Relaxed point defects in MgHg4S5 (I-4m2)

Each is one defect in a periodic cell, named by the atoms that it adds and removes. Nearby atoms may have rearranged, and its site needn't be the most stable one. Unless it was free, the lattice is the bulk crystal's, which may come from another functional.

One interstitial Co atom (CoHg36Mg9S45, charge +3, atomic moments summing to 3.5 μB), relaxed in r2SCAN+rVV10:
91
Lattice="12.4305 0 0 0 12.4305 0 6.2153 6.2153 14.5235" pbc="T T T"
S 4.138 10.359 1.249
S 8.242 10.364 1.235
S 12.462 10.361 1.243
S 4.136 2.072 1.253
S 8.282 2.062 1.309
S 12.428 2.061 1.308
S 4.135 6.216 1.252
S 8.278 6.236 1.307
S 12.426 6.232 1.308
Hg 10.348 10.359 2.543
Hg 6.168 2.13 2.747
Hg 10.354 2.323 2.676
Hg 10.35 5.994 2.678
Hg 6.166 6.212 2.747
Hg 2.09 10.386 2.73
Hg 6.186 10.388 2.726
Hg 2.103 2.13 2.752
Hg 2.102 6.21 2.752
S 2.114 8.315 4.21
S 6.161 8.317 4.209
S 2.114 12.445 4.213
S 6.165 12.447 4.208
S 2.085 4.164 4.264
S 6.204 4.166 4.258
S 10.362 4.155 4.391
S 10.344 8.472 4.405
S 10.358 12.256 4.403
Hg 8.07 8.068 5.745
Co 10.35 10.363 5.738
Hg 8.087 12.639 5.75
Hg 4.15 4.147 5.755
Hg 8.199 4.139 5.784
Hg 12.528 4.15 5.792
Hg 12.633 8.099 5.759
Hg 4.136 8.207 5.754
Hg 4.144 12.519 5.751
Hg 12.634 12.637 5.757
S 8.47 10.351 7.071
S 12.216 10.372 7.077
S 4.146 10.366 7.152
S 4.139 6.205 7.26
S 8.295 6.18 7.308
S 12.413 6.188 7.308
S 4.138 14.525 7.258
S 8.287 14.542 7.312
S 12.412 14.541 7.308
Hg 6.181 6.185 8.765
Hg 10.352 6.21 8.808
Hg 14.522 6.184 8.762
Hg 6.175 14.549 8.772
Hg 10.348 14.536 8.803
Hg 14.525 14.557 8.762
Hg 5.963 10.364 8.896
Hg 14.801 10.372 8.931
Hg 10.327 10.365 8.963
S 6.26 8.279 10.215
S 14.488 8.276 10.219
S 6.246 12.451 10.216
S 14.48 12.463 10.219
S 10.37 8.264 10.276
S 10.357 12.472 10.268
S 6.228 16.584 10.26
S 10.366 16.585 10.268
S 14.499 16.585 10.26
Hg 16.599 8.287 11.721
Hg 16.583 12.442 11.727
Hg 16.582 16.58 11.731
Hg 8.3 8.292 11.778
Hg 12.451 8.302 11.771
Hg 8.289 12.429 11.771
Hg 12.434 12.424 11.761
Hg 8.298 16.575 11.752
Hg 12.438 16.577 11.757
S 8.277 6.218 13.224
S 12.429 6.226 13.22
S 16.57 6.23 13.204
S 8.269 10.363 13.235
S 12.437 10.366 13.236
S 16.569 10.364 13.21
S 8.274 14.503 13.222
S 12.424 14.499 13.218
S 16.566 14.503 13.207
Mg 6.203 6.227 14.488
Mg 10.354 6.215 14.493
Mg 14.502 6.232 14.483
Mg 10.352 10.359 14.498
Mg 14.504 10.364 14.517
Mg 18.634 10.361 14.516
Mg 6.202 14.495 14.488
Mg 10.35 14.503 14.491
Mg 14.496 14.495 14.483

One interstitial Co atom (CoHg36Mg9S45, charge +1, atomic moments summing to 1.9 μB), relaxed in r2SCAN+rVV10:
91
Lattice="12.4305 0 0 0 12.4305 0 6.2153 6.2153 14.5235" pbc="T T T"
Mg 8.331 4.135 0.019
Mg 12.438 4.138 0.032
Mg 12.41 8.27 0.014
Mg 8.332 12.408 0.022
Mg 12.436 12.406 0.034
S 4.029 6.163 1.197
S 4.033 10.384 1.198
S 4.222 2.06 1.319
S 8.338 2.058 1.314
S 12.457 2.057 1.311
S 8.314 6.215 1.321
S 12.384 6.216 1.327
S 8.313 10.329 1.325
S 12.378 10.327 1.327
Hg 6.132 5.998 2.58
Hg 6.133 10.56 2.59
Hg 2.121 2.079 2.756
Hg 6.296 2.069 2.848
Hg 10.399 2.067 2.818
Hg 2.04 6.22 2.804
Hg 2.037 10.372 2.794
Hg 10.354 6.177 2.866
Hg 10.349 10.383 2.872
S 5.485 8.279 3.799
S 2.116 4.14 4.274
S 10.433 4.125 4.338
S 6.289 4.168 4.319
S 1.879 8.292 4.278
S 2.119 12.438 4.273
S 6.292 12.396 4.318
S 10.435 12.436 4.338
S 10.226 8.276 4.43
Hg 7.382 8.254 5.15
Hg 4.174 4.116 5.756
Hg 12.529 4.129 5.815
Hg 8.375 4.155 5.821
Hg 8.375 12.345 5.818
Hg 4.176 12.443 5.755
Hg 12.529 12.426 5.813
Hg 3.82 8.283 5.894
Hg 12.358 8.274 5.896
Co 9.405 8.25 6.524
S 8.441 6.345 7.232
S 8.469 10.175 7.236
S 8.302 14.472 7.248
S 4.227 6.198 7.253
S 12.519 6.181 7.329
S 4.24 10.362 7.254
S 12.53 10.372 7.324
S 4.182 14.494 7.263
S 12.47 14.492 7.296
Hg 6.316 6.249 8.729
Hg 6.348 10.295 8.709
Hg 10.369 14.495 8.735
Hg 14.623 6.192 8.81
Hg 14.634 10.38 8.804
Hg 6.241 14.487 8.773
Hg 14.551 14.502 8.772
Hg 10.472 6.178 8.872
Hg 10.501 10.382 8.884
S 6.262 8.277 10.243
S 6.281 12.377 10.186
S 6.279 16.592 10.193
S 10.446 8.276 10.317
S 14.586 8.285 10.254
S 14.56 12.44 10.272
S 10.395 12.46 10.284
S 10.389 16.529 10.28
S 14.559 16.556 10.275
Hg 8.321 8.272 11.729
Hg 16.674 12.413 11.719
Hg 16.67 16.568 11.729
Hg 12.561 8.275 11.789
Hg 16.645 8.279 11.777
Hg 8.304 12.407 11.753
Hg 12.494 12.425 11.76
Hg 8.303 16.568 11.76
Hg 12.486 16.566 11.754
S 8.269 6.217 13.23
S 16.605 6.195 13.238
S 8.269 10.331 13.227
S 16.605 10.36 13.238
S 8.251 14.486 13.223
S 16.584 14.488 13.211
S 12.469 6.196 13.263
S 12.468 10.358 13.261
S 12.435 14.496 13.257
Mg 10.352 6.252 14.48
Mg 10.351 10.295 14.477
Mg 10.334 14.488 14.491
Mg 14.518 14.488 14.518

One interstitial Co atom (CoHg36Mg9S45, charge -1), relaxed in r2SCAN+rVV10:
91
Lattice="12.4305 0 0 0 12.4305 0 6.2153 6.2153 14.5235" pbc="T T T"
Mg 0.017 0.021 0.027
Mg 12.44 4.168 0.037
Mg 4.125 8.287 -0.001
Mg 8.301 8.29 0.044
Mg 12.421 8.292 0.026
Mg 8.337 4.168 0.051
Mg 8.338 12.435 0.058
S 3.986 6.134 1.148
S 4.019 10.436 1.155
S 4.209 2.077 1.322
S 8.33 2.09 1.329
S 12.45 2.094 1.314
S 12.372 6.241 1.331
S 8.309 10.356 1.345
S 12.404 10.369 1.294
S 8.315 6.236 1.36
Hg 6.087 5.971 2.541
Hg 6.114 10.587 2.613
Hg 2.107 2.082 2.779
Hg 2.028 6.228 2.809
Hg 2.05 10.361 2.796
Hg 6.287 2.062 2.88
Hg 10.394 2.141 2.861
Hg 10.394 10.391 2.886
Hg 10.365 6.348 2.953
S 5.267 8.291 3.612
S 2.092 4.151 4.288
S 6.284 4.187 4.317
S 10.389 4.212 4.346
S 1.859 8.298 4.288
S 2.104 12.439 4.281
S 6.309 12.405 4.341
S 10.389 12.487 4.324
S 10.311 8.4 4.508
Hg 7.2 8.137 4.956
Hg 4.163 4.152 5.763
Hg 12.468 4.167 5.821
Hg 4.174 12.433 5.756
Hg 12.462 12.426 5.792
Hg 8.345 4.247 5.906
Hg 3.855 8.314 5.873
Hg 12.39 8.29 5.979
Hg 8.392 12.246 5.957
Co 9.152 8.151 6.28
S 8.571 10.002 7.156
S 8.292 14.489 7.236
S 4.275 6.231 7.256
S 8.552 6.407 7.324
S 4.285 10.369 7.268
S 4.179 14.509 7.26
S 12.464 14.507 7.292
S 12.563 6.187 7.378
S 12.562 10.416 7.359
Hg 6.519 10.29 8.634
Hg 6.432 6.193 8.717
Hg 10.348 14.493 8.726
Hg 14.695 6.201 8.82
Hg 14.685 10.405 8.805
Hg 6.252 14.477 8.778
Hg 14.545 14.517 8.76
Hg 10.525 6.15 8.947
Hg 10.469 10.375 8.853
S 6.233 8.275 10.203
S 6.259 12.355 10.18
S 6.244 16.569 10.236
S 10.469 8.29 10.343
S 14.6 8.304 10.264
S 10.383 12.451 10.286
S 14.558 12.464 10.29
S 10.409 16.492 10.338
S 14.554 16.565 10.295
Hg 8.287 8.289 11.667
Hg 8.271 12.424 11.742
Hg 12.471 12.429 11.748
Hg 16.676 12.422 11.732
Hg 12.577 8.296 11.789
Hg 16.675 8.294 11.773
Hg 8.283 16.567 11.77
Hg 12.502 16.561 11.808
Hg 16.645 16.571 11.774
S 8.268 6.249 13.21
S 8.255 10.329 13.21
S 8.263 14.487 13.244
S 12.487 6.219 13.284
S 16.599 6.218 13.265
S 12.484 10.373 13.28
S 16.6 10.369 13.261
S 12.444 14.481 13.296
S 16.576 14.489 13.257
Mg 10.341 10.278 14.443
Mg 10.347 6.296 14.457

One interstitial Co atom (CoHg36Mg9S45, atomic moments summing to 1 μB), loosely relaxed in r2SCAN+rVV10:
91
Lattice="12.4305 0 0 0 12.4305 0 6.2153 6.2153 14.5235" pbc="T T T"
Mg 0.017 4.124 0.026
Mg 8.344 4.129 0.035
Mg 8.311 8.272 0.023
Mg 12.42 8.276 0.024
Mg 8.343 12.399 0.039
Mg 12.44 12.401 0.041
S 4.025 6.132 1.161
S 4.003 10.421 1.156
S 8.337 2.049 1.32
S 4.216 2.058 1.321
S 12.458 2.051 1.316
S 8.33 6.206 1.329
S 12.406 6.204 1.303
S 8.32 10.328 1.349
S 12.365 10.329 1.34
Hg 6.138 6.004 2.581
Hg 6.106 10.561 2.559
Hg 2.116 2.067 2.776
Hg 10.398 2.05 2.838
Hg 2.058 6.221 2.794
Hg 2.04 10.344 2.798
Hg 6.291 2.064 2.863
Hg 10.395 6.207 2.885
Hg 10.355 10.271 2.938
S 5.277 8.272 3.63
S 2.114 4.138 4.277
S 10.418 4.111 4.329
S 6.307 4.168 4.318
S 1.848 8.279 4.285
S 2.104 12.422 4.28
S 6.287 12.38 4.315
S 10.409 12.4 4.332
S 10.274 8.215 4.486
Hg 7.176 8.384 5.032
Hg 4.182 4.136 5.745
Hg 12.495 4.125 5.8
Hg 4.169 12.426 5.759
Hg 12.493 12.389 5.811
Hg 8.381 4.272 5.883
Hg 12.348 8.25 5.949
Hg 3.817 8.257 5.875
Hg 8.367 12.361 5.856
Co 9.146 8.373 6.357
S 8.597 6.443 7.22
S 4.239 10.342 7.25
S 8.299 14.508 7.242
S 4.289 6.201 7.261
S 8.482 10.231 7.323
S 4.182 14.496 7.253
S 12.467 14.476 7.286
S 12.589 6.148 7.351
S 12.528 10.361 7.353
Hg 6.497 6.255 8.625
Hg 6.341 10.322 8.737
Hg 10.363 14.493 8.73
Hg 14.701 6.167 8.819
Hg 14.638 10.376 8.805
Hg 6.242 14.504 8.775
Hg 14.546 14.489 8.753
Hg 10.549 6.17 8.892
Hg 10.482 10.396 8.913
S 6.256 8.257 10.212
S 6.264 12.408 10.213
S 6.271 16.63 10.173
S 10.472 8.272 10.335
S 14.598 8.272 10.253
S 14.562 12.438 10.28
S 10.406 12.483 10.317
S 10.403 16.517 10.299
S 14.565 16.533 10.284
Hg 8.311 8.266 11.692
Hg 8.285 16.563 11.74
Hg 16.681 16.564 11.727
Hg 12.58 8.27 11.793
Hg 16.666 8.259 11.759
Hg 8.297 12.414 11.765
Hg 12.501 12.425 11.777
Hg 16.66 12.411 11.751
Hg 12.493 16.55 11.771
S 8.257 6.221 13.214
S 16.608 6.189 13.246
S 8.27 10.316 13.21
S 16.61 10.339 13.241
S 8.259 14.499 13.233
S 16.587 14.496 13.231
S 12.485 6.19 13.273
S 12.487 10.35 13.27
S 12.446 14.491 13.287
Mg 10.345 6.279 14.449
Mg 10.353 10.274 14.457
Mg 10.338 14.489 14.511

One interstitial Co atom (CoHg36Mg9S45, charge +2, atomic moments summing to 2.7 μB), relaxed in r2SCAN+rVV10:
91
Lattice="12.4305 0 0 0 12.4305 0 6.2153 6.2153 14.5235" pbc="T T T"
Mg 0.048 0.052 0.004
Mg 8.229 0.05 0.007
Mg 0.024 4.136 0.004
Mg 8.249 4.137 0.003
Mg 8.233 8.224 0.002
S 4.141 10.353 1.233
S 4.139 2.075 1.293
S 8.273 2.085 1.301
S 12.432 2.084 1.301
S 4.141 6.2 1.292
S 8.279 6.191 1.299
S 12.432 6.191 1.298
S 8.406 10.352 1.261
S 12.308 10.352 1.255
Hg 2.079 2.135 2.776
Hg 6.193 2.14 2.781
Hg 10.35 2.132 2.754
Hg 2.081 6.167 2.774
Hg 6.199 6.173 2.778
Hg 10.356 6.173 2.757
Hg 6.015 10.373 2.934
Hg 2.29 10.363 2.956
Hg 10.368 10.363 3.141
S 10.358 4.149 4.29
S 2.071 4.15 4.307
S 6.215 4.155 4.309
S 10.36 8.196 4.322
S 2.043 8.254 4.265
S 6.242 8.264 4.259
S 2.043 12.471 4.264
S 6.242 12.473 4.264
S 10.359 12.531 4.318
Hg 4.148 8.295 5.742
Hg 4.146 12.418 5.746
Hg 4.144 4.139 5.783
Hg 8.299 4.138 5.772
Hg 12.421 4.137 5.769
Hg 8.278 8.278 5.813
Hg 12.44 8.277 5.821
Hg 8.283 12.432 5.815
Hg 12.437 12.434 5.817
S 4.141 6.231 7.242
S 4.139 14.483 7.245
S 8.292 6.202 7.262
S 12.417 6.199 7.264
S 4.139 10.356 7.256
S 8.277 10.355 7.269
S 12.433 10.357 7.271
S 8.288 14.509 7.266
S 12.422 14.511 7.267
Hg 6.21 6.223 8.707
Hg 14.5 6.222 8.704
Hg 10.352 10.359 8.749
Hg 6.204 14.497 8.714
Hg 14.503 14.493 8.715
Hg 10.353 6.212 8.756
Hg 6.207 10.362 8.754
Hg 14.5 10.362 8.756
Hg 10.353 14.51 8.752
S 6.258 8.266 10.247
S 10.364 8.287 10.223
S 14.465 8.265 10.246
S 6.26 12.449 10.249
S 10.368 12.431 10.22
S 6.313 16.575 10.207
S 10.365 16.574 10.232
S 14.415 16.575 10.205
S 14.475 12.448 10.252
Hg 16.58 16.597 11.393
Hg 16.577 8.5 11.552
Hg 16.587 12.232 11.574
Hg 8.341 8.296 11.746
Hg 12.389 8.297 11.75
Hg 8.347 12.411 11.743
Hg 12.394 12.416 11.744
Hg 8.351 16.567 11.769
Hg 12.386 16.569 11.768
S 8.294 6.218 13.224
S 12.414 6.217 13.227
S 8.289 10.355 13.23
S 12.416 10.358 13.229
S 8.295 14.489 13.225
S 12.415 14.492 13.227
S 16.569 14.589 13.244
S 16.568 6.129 13.253
S 16.568 10.355 13.275
Mg 10.352 6.245 14.511
Mg 10.352 10.352 14.522
Mg 6.26 14.438 14.522
Mg 10.353 14.459 14.511
Co 16.572 16.57 14.48

One interstitial Co atom (CoHg36Mg9S45, charge +4, atomic moments summing to 2.7 μB), loosely relaxed in r2SCAN+rVV10:
91
Lattice="12.4305 0 0 0 12.4305 0 6.2153 6.2153 14.5235" pbc="T T T"
S 8.227 10.36 1.238
S 12.477 10.359 1.238
S 4.128 2.067 1.262
S 8.276 2.064 1.312
S 12.416 2.065 1.307
S 4.141 6.207 1.261
S 8.286 6.229 1.306
S 12.428 6.228 1.306
S 4.135 10.352 1.257
Hg 10.351 10.359 2.499
Hg 2.083 2.138 2.748
Hg 6.165 2.134 2.747
Hg 10.345 2.321 2.689
Hg 10.356 6.042 2.698
Hg 2.097 6.214 2.745
Hg 6.182 6.212 2.743
Hg 2.087 10.395 2.742
Hg 6.181 10.379 2.738
S 2.134 8.314 4.214
S 6.182 8.307 4.219
S 6.164 12.446 4.212
S 2.11 12.454 4.217
S 2.08 4.168 4.268
S 6.21 4.166 4.267
S 10.365 4.167 4.386
S 10.374 8.464 4.383
S 10.35 12.257 4.382
Hg 4.147 4.157 5.742
Co 10.37 10.364 5.696
Hg 12.519 4.124 5.794
Hg 8.213 4.152 5.78
Hg 8.104 8.101 5.751
Hg 12.676 8.069 5.768
Hg 4.162 8.222 5.764
Hg 4.136 12.512 5.755
Hg 12.616 12.613 5.753
Hg 8.063 12.656 5.764
S 8.497 10.37 7.056
S 12.224 10.35 7.067
S 4.143 10.371 7.174
S 4.137 6.208 7.26
S 8.288 6.194 7.3
S 12.408 6.176 7.309
S 4.141 14.531 7.252
S 12.417 14.522 7.305
S 8.291 14.552 7.312
Hg 6.176 6.198 8.764
Hg 10.337 6.221 8.799
Hg 14.519 6.176 8.765
Hg 10.355 14.545 8.802
Hg 14.532 14.542 8.76
Hg 6.169 14.557 8.77
Hg 5.942 10.369 8.93
Hg 14.748 10.366 8.913
Hg 10.327 10.368 8.985
S 6.255 8.279 10.226
S 14.488 8.269 10.215
S 6.238 12.467 10.221
S 14.478 12.457 10.221
S 10.371 8.262 10.272
S 10.358 12.481 10.259
S 6.23 16.593 10.256
S 10.366 16.594 10.262
S 14.5 16.575 10.256
Hg 16.589 8.27 11.733
Hg 16.574 12.455 11.738
Hg 16.586 16.577 11.726
Hg 8.305 8.293 11.788
Hg 12.462 8.295 11.776
Hg 8.289 12.428 11.769
Hg 12.435 12.423 11.769
Hg 8.304 16.572 11.754
Hg 12.441 16.575 11.757
S 8.275 6.217 13.219
S 12.422 6.221 13.217
S 16.563 6.218 13.21
S 8.268 10.366 13.23
S 12.431 10.361 13.229
S 16.565 10.362 13.194
S 8.28 14.501 13.215
S 12.419 14.498 13.213
S 16.566 14.509 13.212
Mg 6.202 6.231 14.489
Mg 10.35 6.21 14.498
Mg 14.494 6.233 14.49
Mg 10.35 10.352 14.503
Mg 14.505 10.36 14.511
Mg 18.625 10.36 14.509
Mg 6.209 14.489 14.486
Mg 10.35 14.494 14.497
Mg 14.492 14.49 14.484
